Relaxed crystal structures

CeSc4Al5 (R-3m), relaxed in r2SCAN:
{"group": "R-3m", "cell": {"a": 4.863, "c": 29.926}, "sites": [["Ce", "3a", 0, 0, 0], ["Al", "6c", 0, 0, 0.1041], ["Sc", "6c", 0, 0, 0.2015], ["Al", "6c", 0, 0, 0.2978], ["Sc", "6c", 0, 0, 0.4022], ["Al", "3b", 0, 0, 0.5]]}

LaSc4Al5 (R-3m), no spin, relaxed in r2SCAN:
{"group": "R-3m", "cell": {"a": 4.897, "c": 30.116}, "sites": [["La", "3a", 0, 0, 0], ["Al", "6c", 0, 0, 0.1051], ["Sc", "6c", 0, 0, 0.2018], ["Al", "6c", 0, 0, 0.297], ["Sc", "6c", 0, 0, 0.4027], ["Al", "3b", 0, 0, 0.5]]}

CeSc3Al4 (R-3m), relaxed in r2SCAN:
{"group": "R-3m", "cell": {"a": 4.885, "c": 24.131}, "sites": [["Ce", "3a", 0, 0, 0], ["Al", "6c", 0, 0, 0.1285], ["Sc", "6c", 0, 0, 0.2491], ["Al", "6c", 0, 0, 0.3791], ["Sc", "3b", 0, 0, 0.5]]}

Ce2Rh3Si (R-3m), relaxed in r2SCAN:
{"group": "R-3m", "cell": {"a": 5.585, "c": 11.654}, "sites": [["Ce", "6c", 0, 0, 0.3755], ["Rh", "9d", 0.5, 0, 0.5], ["Si", "3a", 0, 0, 0]]}

La2Rh3Si (R-3m), no spin, relaxed in r2SCAN:
{"group": "R-3m", "cell": {"a": 5.705, "c": 11.829}, "sites": [["La", "6c", 0, 0, 0.3678], ["Rh", "9d", 0.5, 0, 0.5], ["Si", "3a", 0, 0, 0]]}

CeSc4GaAl4 (R-3m), relaxed in r2SCAN:
{"group": "R-3m", "cell": {"a": 4.86, "c": 29.868}, "sites": [["Ce", "3a", 0, 0, 0], ["Al", "6c", 0, 0, 0.1028], ["Sc", "6c", 0, 0, 0.2001], ["Al", "6c", 0, 0, 0.2973], ["Sc", "6c", 0, 0, 0.403], ["Ga", "3b", 0, 0, 0.5]]}

CeLu2Sc2Al5 (R-3m), relaxed in r2SCAN:
{"group": "R-3m", "cell": {"a": 4.932, "c": 30.387}, "sites": [["Ce", "3a", 0, 0, 0], ["Al", "6c", 0, 0, 0.1049], ["Sc", "6c", 0, 0, 0.2009], ["Al", "6c", 0, 0, 0.2978], ["Lu", "6c", 0, 0, 0.402], ["Al", "3b", 0, 0, 0.5]]}

KCeS2 (R-3m), relaxed in r2SCAN:
{"group": "R-3m", "cell": {"a": 4.241, "c": 21.931}, "sites": [["K", "3a", 0, 0, 0], ["Ce", "3b", 0, 0, 0.5], ["S", "6c", 0, 0, 0.2361]]}
